Relaxed point defects in K2TaNbO6 (P-1)

Each is one defect in a periodic cell, named by the atoms that it adds and removes. Nearby atoms may have rearranged, and its site needn't be the most stable one. Unless it was free, the lattice is the bulk crystal's, which may come from another functional.

One O vacancy (K12Nb6O35Ta6, charge +2), loosely relaxed in r2SCAN:
59
Lattice="3.85 4.5028 7.8843 5.7409 -8.0988 0.0258 5.6212 3.6243 -7.9198" pbc="T T T"
K 7.853 0.826 -7.139
O 10.174 -2.845 -6.203
O 7.071 2.966 -5.733
Ta 10.817 -1.219 -5.34
Nb 8.46 -3.426 -5.22
O 6.937 -0.241 -4.276
O 11.993 -2.804 -4.054
O 9.517 -1.308 -4.007
K 5.203 1.755 -3.984
O 6.951 -2.919 -3.914
O 9.532 -4.07 -3.707
O 8.876 3.673 -3.537
Nb 13.176 -0.942 -2.82
Nb 7.891 -0.869 -2.697
Ta 5.459 -3.081 -2.461
Ta 10.541 -2.942 -2.468
O 3.532 0.556 -2.1
O 8.491 0.647 -1.967
O 11.512 -1.275 -1.905
O 6.372 -1.424 -1.695
O 3.884 -2.401 -1.587
O 8.98 -2.282 -1.606
O 8.271 5.74 -1.615
O 6.138 -4.344 -1.372
O 5.468 3.877 -1.446
O 10.555 3.752 -1.348
K 8.657 -5.265 -0.859
K 7.869 2.829 -0.719
K 10.144 0.041 -0.027
K 4.885 -0.14 0.128
K 9.203 7.729 0.133
K 7.338 -2.708 0.689
K 6.566 5.257 0.731
O 9.744 -3.747 1.424
O 4.711 -3.573 1.43
O 9.066 4.41 1.402
O 6.082 2.196 1.489
O 11.35 2.436 1.523
O 3.298 1.544 1.656
O 8.753 1.475 1.683
O 11.864 -0.487 1.92
O 6.623 -0.623 2.084
Ta 4.619 3.005 2.408
Ta 9.728 3.084 2.413
Nb 7.207 0.941 2.734
Nb 2.194 0.752 3.01
O 6.72 -3.924 3.357
O 5.734 4.149 3.565
K 9.953 -1.781 3.934
O 3.3 2.735 3.926
O 8.301 2.898 3.853
O 5.687 1.51 4.031
K 5.214 -1.752 4.317
O 8.251 0.236 4.26
Nb 6.785 3.501 5.117
Ta 4.311 1.441 5.522
O 8.133 -3.015 5.787
O 5.223 3.047 6.216
K 7.45 -0.785 7.185

One K vacancy (K11Nb6O36Ta6, charge -1), relaxed in r2SCAN:
59
Lattice="3.85 4.5028 7.8843 5.7409 -8.0988 0.0258 5.6212 3.6243 -7.9198" pbc="T T T"
K 7.721 0.814 -7.215
O 10.014 -2.952 -6.288
O 7.29 3.168 -6.087
Ta 10.975 -1.314 -5.525
Nb 8.446 -3.472 -5.265
O 6.998 -0.219 -4.232
O 9.549 -1.562 -4.066
O 12.026 -2.853 -3.964
O 6.922 -2.913 -3.924
O 9.504 -4.234 -3.785
K 10.485 1.84 -3.776
O 8.807 3.915 -3.755
K 5.306 1.735 -3.69
Nb 13.036 -0.937 -2.766
Nb 8.021 -1.005 -2.742
Ta 10.564 -3.073 -2.567
Ta 5.489 -3.11 -2.447
O 8.65 0.474 -1.931
O 11.469 -1.448 -1.751
O 3.512 0.511 -1.84
O 8.969 -2.484 -1.672
O 6.45 -1.496 -1.715
O 5.488 3.692 -1.579
O 8.264 5.736 -1.636
O 6.077 -4.546 -1.535
O 3.9 -2.462 -1.546
O 10.466 3.733 -1.514
K 7.969 2.729 -0.683
K 8.556 -4.946 -0.519
K 6.032 -7.606 -0.223
K 4.827 -0.618 0.271
K 9.382 -0.922 0.468
K 6.729 5.414 0.611
O 4.623 -3.628 1.413
O 9.098 4.416 1.432
O 6.923 -5.65 1.519
O 9.931 -3.53 1.481
O 6.328 2.523 1.58
O 11.351 2.52 1.55
O 8.828 1.484 1.709
O 3.772 1.603 1.656
O 11.641 -0.477 1.888
O 6.687 -0.503 2.001
Ta 9.772 3.103 2.463
Ta 4.758 3.184 2.457
Nb 2.19 1.067 2.641
Nb 7.229 1.045 2.72
O 6.408 -3.83 3.636
O 5.813 4.309 3.714
O 8.332 2.94 3.926
O 3.258 2.983 3.87
K 9.839 -1.785 3.99
O 5.691 1.651 3.986
O 8.224 0.284 4.231
Nb 6.803 3.512 5.216
Ta 4.207 1.456 5.394
O 8.005 -3.006 5.853
O 5.208 3.025 6.207
K 7.27 -0.803 7.169

One Nb vacancy (K12Nb5O36Ta6, charge -5), loosely relaxed in r2SCAN:
59
Lattice="3.85 4.5028 7.8843 5.7409 -8.0988 0.0258 5.6212 3.6243 -7.9198" pbc="T T T"
K 7.761 0.501 -7.355
O 7.84 2.571 -6.19
O 10.103 -3.084 -6.071
Ta 11.216 -1.441 -5.473
Nb 8.5 -3.467 -5.067
K 9.727 1.685 -4.52
O 6.848 -0.209 -4.207
K 6.393 2.672 -4.21
O 6.878 -2.885 -3.883
O 9.365 -1.54 -3.92
O 11.8 -2.694 -3.841
O 9.395 -4.18 -3.484
O 8.646 3.644 -3.316
Nb 7.884 -0.952 -2.684
Nb 13.15 -1.003 -2.725
Ta 5.368 -3.138 -2.512
Ta 10.51 -2.867 -2.396
O 8.433 0.617 -1.965
O 3.412 0.476 -1.858
O 6.323 -1.544 -1.679
O 6.072 -4.52 -1.573
O 3.823 -2.556 -1.588
O 11.509 -1.298 -1.635
O 8.262 5.692 -1.562
O 10.613 3.668 -1.463
O 8.928 -2.223 -1.427
O 5.46 3.929 -1.371
K 8.682 -5.228 -0.823
K 7.831 2.854 -0.712
K 10.25 0.278 -0.078
K 0.769 0.275 0.19
K 4.353 -0.581 0.403
K 7.274 -2.756 0.686
K 6.613 5.329 0.854
O 6.864 -5.365 1.218
O 3.828 1.758 1.299
O 9.049 4.297 1.359
O 4.635 -3.767 1.555
O 9.739 -3.523 1.606
O 11.339 2.404 1.602
O 6.359 2.551 1.631
O 8.801 1.442 1.689
O 6.564 -0.492 1.841
O 11.698 -0.486 2.065
Ta 4.535 3.005 2.376
Ta 9.726 3.069 2.48
Nb 7.138 1.025 2.642
O 6.572 -3.787 3.643
O 5.831 4.273 3.64
K 9.765 -1.921 3.928
O 5.593 1.513 3.909
O 8.287 2.826 3.891
O 3.322 2.917 3.968
O 8.186 0.2 4.142
Nb 6.677 3.506 5.151
Ta 4.138 1.233 5.353
O 8.162 -3.094 5.942
O 5.169 2.992 6.147
K 7.505 -0.911 7.266

One Nb vacancy (K12Nb5O36Ta6, charge -4, atomic moments summing to 0.8 μB), loosely relaxed in r2SCAN:
59
Lattice="3.85 4.5028 7.8843 5.7409 -8.0988 0.0258 5.6212 3.6243 -7.9198" pbc="T T T"
K 7.732 0.565 -7.395
O 10.071 -3.058 -6.104
Ta 11.186 -1.433 -5.477
Nb 8.47 -3.437 -5.081
K 10.062 1.657 -4.35
O 6.845 -0.15 -4.185
K 6.37 2.616 -4.058
O 6.876 -2.826 -3.876
O 11.787 -2.707 -3.866
O 9.374 -1.515 -3.925
O 9.379 -4.17 -3.522
O 8.702 3.595 -3.448
Nb 13.141 -1.033 -2.726
Nb 7.9 -0.934 -2.68
Ta 5.385 -3.11 -2.494
Ta 10.498 -2.878 -2.415
O 8.454 0.638 -1.971
O 3.31 0.456 -1.826
O 6.326 -1.506 -1.666
O 6.09 -4.491 -1.557
O 3.826 -2.549 -1.566
O 11.505 -1.323 -1.633
O 8.218 5.6 -1.6
O 8.919 -2.235 -1.445
O 10.564 3.636 -1.441
O 5.456 3.883 -1.435
K 8.71 -5.231 -0.78
K 7.841 2.869 -0.667
K 10.31 0.403 -0.129
K 0.704 0.388 0.029
K 4.555 -0.567 0.286
K 7.303 -2.778 0.677
K 6.542 5.327 0.856
O 6.829 -5.37 1.212
O 3.755 1.607 1.385
O 9.058 4.396 1.406
O 9.715 -3.646 1.546
O 4.616 -3.718 1.587
O 6.315 2.498 1.614
O 11.328 2.481 1.615
O 2.295 -0.985 1.726
O 8.801 1.505 1.688
O 6.625 -0.52 1.884
O 11.642 -0.443 2.049
Ta 4.506 2.917 2.373
Ta 9.715 3.128 2.504
Nb 7.169 1.023 2.659
O 5.769 4.224 3.648
O 6.57 -3.799 3.654
K 9.746 -1.932 3.859
O 5.616 1.489 3.933
O 8.271 2.856 3.908
O 3.316 2.876 3.983
O 8.218 0.219 4.158
Nb 6.629 3.479 5.155
Ta 4.112 1.19 5.331
O 8.173 -3.143 5.973
O 5.142 2.927 6.184
K 7.504 -0.894 7.24

One interstitial O atom (K12Nb6O37Ta6, charge -2), loosely relaxed in r2SCAN:
61
Lattice="3.85 4.5028 7.8843 5.7409 -8.0988 0.0258 5.6212 3.6243 -7.9198" pbc="T T T"
K 7.924 0.836 -7.189
O 10.04 -3.016 -6.179
O 7.114 2.99 -5.796
Ta 11.025 -1.411 -5.439
Nb 8.451 -3.434 -5.151
O 7.12 -0.155 -4.241
O 9.582 -1.546 -3.981
O 11.985 -2.868 -3.877
O 6.931 -2.835 -3.893
K 10.233 1.688 -3.919
K 5.283 1.778 -3.921
O 9.458 -4.184 -3.617
O 8.752 3.854 -3.587
Nb 13.138 -0.972 -2.764
Nb 8.012 -0.923 -2.714
Ta 5.439 -3.01 -2.489
Ta 10.534 -3.02 -2.43
O 3.406 0.626 -2.108
O 8.608 0.615 -1.971
O 6.456 -1.413 -1.697
O 11.545 -1.405 -1.718
O 3.899 -2.318 -1.554
O 8.327 5.745 -1.585
O 8.989 -2.355 -1.529
O 5.461 3.734 -1.457
O 6.108 -4.307 -1.424
O 10.579 3.745 -1.438
K 7.929 2.88 -0.762
K 8.532 -5.278 -0.683
K 4.972 -0.039 -0.064
K 10.212 0.2 0.017
K 9.241 7.717 0.146
K 6.548 5.28 0.738
K 7.285 -2.737 0.778
O 9.882 -3.955 1.357
O 4.726 -3.751 1.419
O 6.224 2.033 1.401
O 9.18 4.667 1.506
O 6.943 -5.755 1.59
O 8.745 1.852 1.583
O 11.386 2.501 1.585
O 8.52 -0.722 1.708
O 3.653 1.319 1.697
O 11.799 -0.503 1.994
O 5.953 -0.633 2.256
Ta 4.813 2.829 2.381
Ta 9.743 3.201 2.43
Nb 7.381 0.495 2.47
Nb 2.132 0.923 2.782
O 5.874 4.19 3.443
O 6.491 -3.844 3.634
K 9.848 -1.868 3.709
O 3.259 2.852 3.85
O 5.696 1.648 4.031
O 8.474 3.108 3.993
O 8.22 0.305 4.261
Nb 6.762 3.534 5.065
Ta 4.307 1.431 5.417
O 8.136 -3.064 5.887
O 5.213 3.085 6.181
K 7.466 -0.803 7.154

One interstitial K atom (K13Nb6O36Ta6, charge +1), loosely relaxed in r2SCAN:
61
Lattice="3.85 4.5028 7.8843 5.7409 -8.0988 0.0258 5.6212 3.6243 -7.9198" pbc="T T T"
K 7.907 0.886 -7.201
O 10.022 -2.985 -6.153
O 7.156 3.052 -5.842
Ta 10.972 -1.408 -5.311
Nb 8.414 -3.48 -5.204
O 7.004 -0.222 -4.16
O 6.885 -2.882 -3.949
O 9.508 -1.621 -3.906
K 5.305 1.788 -3.925
O 11.949 -2.917 -3.815
O 9.388 -4.277 -3.696
O 8.77 3.853 -3.632
Nb 7.985 -1.018 -2.654
Nb 12.995 -1.082 -2.606
Ta 5.428 -3.09 -2.539
Ta 10.443 -3.174 -2.424
O 3.496 0.543 -2.043
O 6.38 -1.513 -1.7
O 8.564 0.422 -1.728
O 3.862 -2.462 -1.611
O 11.419 -1.585 -1.581
O 6.088 -4.433 -1.52
O 8.865 -2.545 -1.526
O 5.333 3.541 -1.48
O 10.564 3.679 -1.46
O 8.289 5.617 -1.534
K 7.89 2.851 -0.785
K 10.892 1.084 -0.73
K 8.491 -5.401 -0.643
K 5.32 0.449 -0.218
K 9.15 7.589 0.255
K 7.025 -2.953 0.617
K 9.363 -1.088 0.759
K 6.603 5.232 0.792
O 9.685 -3.689 1.495
O 6.212 2.463 1.543
O 9.16 4.55 1.482
O 4.691 -3.69 1.59
O 8.827 1.574 1.624
O 11.377 2.545 1.556
O 6.92 -5.656 1.69
O 11.698 -0.419 1.748
O 3.7 1.439 1.738
O 6.752 -0.47 1.824
Ta 4.622 3.079 2.485
Ta 9.797 3.172 2.456
Nb 7.25 1.07 2.647
Nb 2.124 0.973 2.775
K 4.874 -1.651 3.528
O 5.737 4.237 3.637
O 6.378 -3.863 3.831
O 8.297 2.916 3.851
O 5.676 1.565 3.972
O 3.205 2.903 3.96
O 8.241 0.236 4.136
K 9.755 -1.986 4.446
Nb 6.756 3.494 5.155
Ta 4.26 1.384 5.446
O 7.873 -3.171 6.144
O 5.18 3.028 6.191
K 7.615 -0.678 7.338

O in place of one K atom (K11Nb6O37Ta6, charge +1), loosely relaxed in r2SCAN:
60
Lattice="3.85 4.5028 7.8843 5.7409 -8.0988 0.0258 5.6212 3.6243 -7.9198" pbc="T T T"
K 7.819 0.795 -7.235
O 9.979 -3.02 -6.245
O 7.318 2.984 -5.921
Ta 11.126 -1.57 -5.516
Nb 8.381 -3.504 -5.188
O 7.039 -0.191 -4.268
O 9.604 -1.5 -4.146
O 11.99 -2.886 -4.045
O 9.504 -4.204 -3.752
O 6.932 -2.873 -3.836
K 5.39 1.817 -3.832
K 10.597 1.829 -3.705
O 8.826 3.878 -3.637
Nb 8.124 -0.924 -2.814
Nb 13.087 -0.923 -2.831
Ta 10.574 -3.057 -2.535
Ta 5.408 -2.792 -2.398
O 8.783 0.534 -2.002
O 3.471 0.716 -1.952
O 11.497 -1.403 -1.84
O 8.975 -2.434 -1.701
O 6.519 -1.327 -1.742
O 8.293 5.83 -1.625
O 3.919 -2.164 -1.452
O 5.516 3.745 -1.531
O 10.504 3.831 -1.416
O 5.886 -4.227 -1.045
K 8.005 2.731 -0.683
K 8.563 -5.013 -0.561
K 5.763 -8.054 0.005
K 5.129 -0.137 0.119
O 5.966 -3.436 0.205
K 9.425 -0.857 0.399
K 6.707 5.396 0.624
O 4.834 -3.844 1.038
O 9.939 -3.678 1.399
O 9.093 4.394 1.42
O 6.951 -5.903 1.457
O 6.348 2.349 1.595
O 11.364 2.502 1.567
O 3.795 1.468 1.689
O 8.862 1.444 1.838
O 11.574 -0.508 1.979
O 6.765 -0.589 2.185
Ta 4.78 3.088 2.424
Ta 9.796 3.115 2.46
Nb 2.271 0.902 2.704
Nb 7.275 0.989 2.848
O 6.475 -3.894 3.482
O 5.814 4.32 3.609
K 9.632 -1.866 3.683
O 3.28 2.92 3.832
O 5.731 1.653 4.048
O 8.382 2.98 4.017
O 8.309 0.342 4.453
Nb 6.746 3.693 5.188
Ta 4.245 1.501 5.437
O 8.054 -2.983 5.743
O 5.207 3.129 6.184
K 7.153 -0.977 7.138

O in place of one K atom (K11Nb6O37Ta6, charge +3), loosely relaxed in r2SCAN:
60
Lattice="3.85 4.5028 7.8843 5.7409 -8.0988 0.0258 5.6212 3.6243 -7.9198" pbc="T T T"
K 7.942 0.934 -7.144
O 9.971 -3.022 -6.172
Nb 8.227 -3.278 -5.363
Ta 10.997 -1.463 -5.436
O 6.712 3.018 -5.303
O 7.217 -0.336 -4.493
O 6.164 2.243 -4.124
O 6.919 -2.895 -3.879
O 9.539 -2.006 -3.937
O 11.99 -2.815 -3.799
O 5.028 2.75 -3.571
O 8.776 3.906 -3.57
Nb 7.952 -0.992 -2.818
Nb 13.114 -0.945 -2.703
Ta 5.366 -2.946 -2.471
Ta 10.566 -2.844 -2.412
O 8.769 0.439 -2.109
O 3.304 0.742 -2.081
O 5.254 3.348 -2.12
O 6.419 -1.319 -1.776
O 8.905 -2.526 -1.608
O 3.852 -2.17 -1.601
O 8.289 5.755 -1.602
O 11.519 -1.575 -1.468
O 5.985 -4.22 -1.38
O 10.605 3.847 -1.399
K 8.014 2.766 -0.875
K 8.367 -5.281 -0.669
K 5.178 0.38 -0.245
K 9.244 7.733 0.211
K 9.785 -0.392 0.266
K 7.171 -2.752 0.703
K 6.707 5.379 1.019
O 9.757 -3.781 1.214
O 11.146 2.318 1.315
O 9.138 4.508 1.271
O 6.17 2.414 1.448
O 4.681 -3.752 1.524
O 6.947 -5.73 1.647
O 3.643 1.337 1.745
O 8.711 1.589 1.672
O 6.616 -0.49 1.929
O 11.702 -0.491 2.183
Ta 4.649 3.099 2.349
Ta 9.641 3.224 2.384
Nb 7.161 1.037 2.685
Nb 2.196 1.058 2.913
O 5.637 4.293 3.513
O 3.088 2.892 3.779
O 8.293 3.111 3.82
O 6.225 -3.919 3.862
K 4.867 -1.706 3.934
O 5.622 1.649 3.944
O 8.174 0.382 4.235
K 9.993 -1.641 4.254
Nb 6.713 3.687 5.085
Ta 4.32 1.501 5.484
O 8.137 -3.06 5.907
O 5.156 3.165 6.141
K 7.374 -0.814 7.141

O in place of one K atom (K11Nb6O37Ta6, charge -1), loosely relaxed in r2SCAN:
60
Lattice="3.85 4.5028 7.8843 5.7409 -8.0988 0.0258 5.6212 3.6243 -7.9198" pbc="T T T"
K 7.592 0.861 -7.264
O 10.076 -2.847 -6.292
O 7.328 3.21 -6.15
Ta 11.068 -1.281 -5.496
Nb 8.498 -3.431 -5.283
O 7.009 -0.217 -4.223
O 12.013 -2.752 -4.049
O 9.584 -1.545 -4.033
O 6.967 -2.915 -3.945
O 9.563 -4.212 -3.825
K 5.297 1.72 -3.651
K 10.451 1.816 -3.694
O 8.785 3.932 -3.748
Nb 13.093 -0.907 -2.762
Nb 8.04 -1.004 -2.746
Ta 10.592 -3.033 -2.591
Ta 5.539 -3.145 -2.466
O 8.655 0.47 -1.914
O 11.507 -1.415 -1.774
O 3.582 0.459 -1.804
O 9.005 -2.49 -1.67
O 6.478 -1.533 -1.72
O 6.164 -4.606 -1.619
O 3.93 -2.521 -1.562
O 5.551 3.727 -1.628
O 8.294 5.761 -1.642
O 10.467 3.734 -1.523
K 7.977 2.725 -0.68
K 8.629 -4.919 -0.508
K 6.158 -7.44 -0.312
K 4.839 -0.762 0.326
K 9.434 -0.907 0.45
K 6.769 5.435 0.589
O 5.317 -3.674 0.884
O 9.091 4.406 1.444
O 7.027 -5.626 1.515
O 9.993 -3.519 1.494
O 11.38 2.544 1.537
O 6.389 2.538 1.585
O 8.871 1.476 1.704
O 3.854 1.598 1.661
O 11.718 -0.432 1.842
O 4.258 -3.37 1.919
O 6.742 -0.506 1.97
Ta 9.795 3.099 2.462
Ta 4.823 3.191 2.465
Nb 2.243 1.091 2.599
Nb 7.267 1.033 2.709
O 6.491 -3.773 3.625
O 5.874 4.304 3.732
K 9.854 -1.804 3.919
O 8.374 2.912 3.931
O 3.309 3 3.869
O 5.72 1.633 3.979
O 8.261 0.263 4.211
Nb 6.851 3.48 5.231
Ta 4.225 1.459 5.373
O 8.048 -2.981 5.867
O 5.234 3.023 6.198
K 7.286 -0.771 7.157

O in place of one K atom (K11Nb6O37Ta6, charge -3), loosely relaxed in r2SCAN:
60
Lattice="3.85 4.5028 7.8843 5.7409 -8.0988 0.0258 5.6212 3.6243 -7.9198" pbc="T T T"
K 7.875 0.925 -7.302
O 10.092 -3.058 -6.102
O 7.304 3.071 -5.854
Ta 11.031 -1.436 -5.281
Nb 8.502 -3.54 -5.158
O 6.999 -0.272 -4.187
K 5.46 1.907 -4.158
O 11.847 -3.103 -3.942
O 6.896 -2.918 -3.892
O 9.504 -1.681 -3.93
O 9.324 -4.357 -3.616
O 8.731 3.96 -3.535
K 10.571 1.991 -3.388
Nb 8.006 -1.08 -2.679
Ta 5.421 -3.083 -2.474
Ta 10.569 -3.247 -2.388
Nb 12.893 -0.449 -2.263
O 3.652 0.627 -2.188
O 8.529 0.473 -1.894
O 6.402 -1.5 -1.672
O 8.894 -2.549 -1.561
O 3.868 -2.375 -1.604
O 11.514 -1.922 -1.471
O 5.389 3.349 -1.547
O 8.316 6.06 -1.461
O 6.104 -4.364 -1.406
O 10.438 4.023 -1.427
O 11.807 0.677 -1.316
K 8.441 -5.451 -0.68
K 8.084 2.869 -0.74
K 5.426 0.55 -0.291
K 9.958 -0.455 0.133
K 7.198 -2.841 0.737
K 6.771 5.318 0.804
O 9.776 -3.69 1.385
O 9.185 4.41 1.442
O 6.304 2.403 1.497
O 4.738 -3.773 1.56
O 3.756 1.442 1.637
O 11.418 2.447 1.583
O 7.008 -5.588 1.724
O 8.839 1.474 1.689
O 6.649 -0.499 1.908
O 11.713 -0.567 1.999
Ta 4.681 3.076 2.402
Ta 9.844 3.062 2.448
Nb 7.222 1.017 2.709
Nb 2.195 1.009 2.787
O 5.879 4.276 3.486
O 3.345 2.868 3.812
O 6.35 -3.893 3.912
O 8.354 2.872 3.855
K 10.189 -1.669 4.034
O 5.744 1.642 3.978
O 8.242 0.22 4.218
Nb 6.825 3.578 5.064
Ta 4.13 1.736 5.465
O 8.676 -2.925 5.638
O 5.274 3.24 6.114
K 7.636 -0.983 7.34

O in place of one K atom (K11Nb6O37Ta6, charge +2, atomic moments summing to 0.9 μB), loosely relaxed in r2SCAN:
60
Lattice="3.85 4.5028 7.8843 5.7409 -8.0988 0.0258 5.6212 3.6243 -7.9198" pbc="T T T"
K 7.833 0.801 -7.27
O 9.975 -2.975 -6.256
O 7.329 2.96 -5.925
Ta 11.188 -1.67 -5.384
Nb 8.38 -3.489 -5.2
O 7.03 -0.202 -4.233
O 9.61 -1.486 -4.113
O 11.99 -2.913 -4.049
O 6.93 -2.872 -3.853
K 5.379 1.825 -3.88
O 9.514 -4.179 -3.771
K 10.589 1.81 -3.703
O 8.826 3.861 -3.645
Nb 8.134 -0.926 -2.79
Nb 13.117 -0.926 -2.807
Ta 10.556 -3.062 -2.494
Ta 5.366 -2.689 -2.531
O 8.783 0.52 -1.961
O 3.444 0.738 -1.96
O 11.499 -1.409 -1.847
O 8.96 -2.462 -1.678
O 6.542 -1.379 -1.699
O 8.288 5.809 -1.629
O 3.935 -2.124 -1.45
O 5.5 3.727 -1.512
O 10.506 3.832 -1.42
O 5.848 -4.15 -0.972
K 8.003 2.758 -0.699
K 8.595 -5.074 -0.597
K 5.215 0.054 0.015
K 9.387 8.005 0.039
O 5.942 -3.475 0.229
K 9.393 -0.883 0.441
K 6.682 5.383 0.641
O 4.896 -3.833 1.041
O 6.954 -5.915 1.448
O 9.892 -3.698 1.395
O 9.115 4.439 1.412
O 6.343 2.349 1.588
O 11.38 2.531 1.556
O 3.812 1.453 1.677
O 8.864 1.471 1.854
O 11.586 -0.489 1.954
O 6.786 -0.587 2.137
Ta 4.769 3.09 2.424
Ta 9.818 3.141 2.425
Nb 2.308 0.873 2.678
Nb 7.254 0.991 2.823
O 6.501 -3.896 3.485
O 5.81 4.327 3.598
K 9.603 -1.862 3.66
O 3.277 2.905 3.831
O 5.736 1.649 4.043
O 8.387 3.021 4.017
O 8.295 0.35 4.465
Nb 6.703 3.715 5.204
Ta 4.247 1.488 5.425
O 8.107 -3.001 5.768
O 5.184 3.133 6.187
K 7.125 -1.018 7.123

O in place of one K atom (K11Nb6O37Ta6, charge -2, atomic moments summing to 0.8 μB), loosely relaxed in r2SCAN:
60
Lattice="3.85 4.5028 7.8843 5.7409 -8.0988 0.0258 5.6212 3.6243 -7.9198" pbc="T T T"
K 7.851 0.915 -7.256
O 10.051 -3.083 -6.105
O 7.222 3.017 -5.829
Ta 11.021 -1.465 -5.36
Nb 8.473 -3.531 -5.126
O 7.013 -0.257 -4.227
K 5.354 1.858 -4.179
O 11.911 -3.048 -3.878
O 6.894 -2.893 -3.876
O 9.528 -1.645 -3.946
O 9.356 -4.308 -3.572
O 8.815 3.881 -3.601
Nb 8.026 -1.008 -2.695
Nb 13.067 -0.803 -2.532
Ta 10.534 -3.17 -2.379
Ta 5.431 -3.029 -2.444
O 3.564 0.627 -2.099
O 8.592 0.549 -1.966
O 6.421 -1.426 -1.689
O 11.498 -1.705 -1.578
O 12.233 0.677 -1.617
O 8.916 -2.455 -1.535
O 3.887 -2.337 -1.546
O 8.288 5.776 -1.526
O 6.116 -4.321 -1.396
O 5.388 3.52 -1.431
O 10.52 3.837 -1.406
K 7.995 2.876 -0.739
K 8.443 -5.397 -0.642
K 5.32 0.463 -0.184
K 10.254 0.05 -0.02
K 7.24 -2.778 0.756
K 6.666 5.32 0.755
O 9.14 4.404 1.444
O 4.739 -3.781 1.51
O 9.727 -3.705 1.456
O 6.246 2.421 1.564
O 11.354 2.387 1.565
O 6.97 -5.704 1.659
O 3.731 1.444 1.723
O 8.789 1.484 1.701
O 6.595 -0.503 1.993
O 11.688 -0.569 2.054
Ta 4.638 3.083 2.478
Ta 9.806 3.075 2.463
Nb 7.207 1.024 2.737
Nb 2.155 0.942 2.784
O 5.799 4.275 3.58
O 6.461 -3.945 3.748
O 3.256 2.895 3.925
O 8.324 2.919 3.884
K 10.111 -1.644 4.032
O 5.708 1.632 4.018
K 5.078 -1.724 4.332
O 8.219 0.273 4.265
Nb 6.775 3.571 5.139
Ta 4.221 1.528 5.473
O 8.703 -3.059 5.7
O 5.234 3.118 6.171
K 7.606 -0.873 7.348

O in place of one Ta atom (K12Nb6O37Ta5, charge -1), loosely relaxed in r2SCAN:
60
Lattice="3.85 4.5028 7.8843 5.7409 -8.0988 0.0258 5.6212 3.6243 -7.9198" pbc="T T T"
K 7.637 0.798 -7.173
O 9.924 -3.394 -6.527
O 7.04 3.168 -5.951
Nb 8.615 -3.412 -5.281
K 5.103 1.787 -4.319
O 6.805 -0.232 -4.181
O 9.302 -1.614 -3.985
K 10.296 1.479 -3.938
O 6.789 -2.876 -3.828
O 12.125 -2.788 -3.849
O 9.536 -4.178 -3.655
O 8.827 3.749 -3.747
Nb 13.113 -0.926 -2.832
Nb 7.929 -1.005 -2.718
Ta 10.51 -2.903 -2.553
Ta 5.466 -3.123 -2.386
O 8.5 0.571 -2.01
O 11.469 -1.192 -1.878
O 3.364 0.52 -1.917
O 6.405 -1.56 -1.569
O 8.227 5.66 -1.648
O 3.862 -2.444 -1.451
O 9.007 -2.313 -1.486
O 5.466 3.944 -1.47
O 6.139 -4.515 -1.438
O 10.43 3.638 -1.423
K 8.739 -5.12 -0.832
K 7.807 2.806 -0.675
K 6.256 -7.412 -0.329
K 5.098 0.103 -0.001
K 10.214 0.197 -0.035
K 6.609 5.533 0.631
K 7.491 -2.693 0.782
O 5.2 -3.96 1.433
O 9.875 -3.659 1.47
O 8.973 4.306 1.486
O 6.91 -5.416 1.563
O 3.521 1.579 1.602
O 6.193 2.264 1.563
O 11.3 2.484 1.573
O 8.737 1.366 1.795
O 6.488 -0.637 2.116
O 5.828 -4.788 2.215
O 11.574 -0.456 2.153
Ta 4.7 3.06 2.447
Ta 9.706 3.009 2.519
Nb 7.169 0.876 2.83
Nb 2.12 0.978 2.825
O 6.817 -3.632 3.493
O 5.758 4.187 3.68
K 9.962 -1.719 3.876
O 3.302 2.794 3.893
O 5.659 1.552 4.042
O 8.222 2.83 3.966
O 8.142 0.182 4.362
Nb 6.74 3.435 5.23
Ta 4.188 1.352 5.453
O 8.193 -3.022 5.775
O 5.15 2.94 6.237
K 7.347 -0.879 7.18

O in place of one Ta atom (K12Nb6O37Ta5, charge -3), loosely relaxed in r2SCAN:
60
Lattice="3.85 4.5028 7.8843 5.7409 -8.0988 0.0258 5.6212 3.6243 -7.9198" pbc="T T T"
K 7.528 0.84 -7.353
O 9.821 -3.775 -6.514
O 7.221 3.184 -6.059
O 10.464 -0.862 -6.01
Nb 8.588 -3.545 -5.218
K 5.561 1.988 -4.175
O 6.925 -0.219 -4.116
O 9.329 -1.704 -3.956
O 12.132 -2.807 -3.879
O 6.819 -2.853 -3.761
K 10.254 1.482 -3.85
O 8.886 3.836 -3.849
O 9.59 -4.244 -3.627
Nb 13.091 -0.81 -2.883
Ta 10.617 -2.93 -2.561
Nb 7.953 -1.093 -2.63
Ta 5.437 -3.131 -2.374
O 8.56 0.464 -1.895
O 11.453 -1.228 -1.849
O 3.449 0.497 -1.842
O 8.273 5.61 -1.661
O 3.839 -2.442 -1.496
O 9.017 -2.429 -1.499
O 6.405 -1.583 -1.503
O 10.494 3.671 -1.514
O 5.57 3.897 -1.492
O 6.062 -4.513 -1.377
K 8.801 -5.155 -0.803
K 7.939 2.808 -0.662
K 6.253 -7.47 -0.308
K 9.866 -0.464 0.243
K 4.738 -0.478 0.28
K 6.788 5.635 0.681
K 7.189 -3.062 1.005
O 7.104 -5.673 1.393
O 9.885 -3.602 1.436
O 4.433 -3.361 1.401
O 9.094 4.384 1.543
O 3.819 1.565 1.634
O 6.363 2.451 1.551
O 11.388 2.465 1.653
O 8.85 1.456 1.77
O 6.729 -0.551 1.945
O 11.398 -0.524 2.35
Ta 4.776 3.118 2.41
Nb 2.077 1.181 2.584
Ta 9.805 3.058 2.565
Nb 7.24 0.988 2.746
O 6.886 -3.421 3.652
O 5.816 4.303 3.654
O 3.328 2.911 3.836
K 9.65 -1.885 3.884
O 5.728 1.644 3.954
O 8.294 2.879 3.956
O 8.171 0.236 4.302
Nb 6.747 3.497 5.183
Ta 4.152 1.344 5.339
O 8.213 -3.068 5.982
O 5.163 3.006 6.132
K 7.332 -0.953 7.324
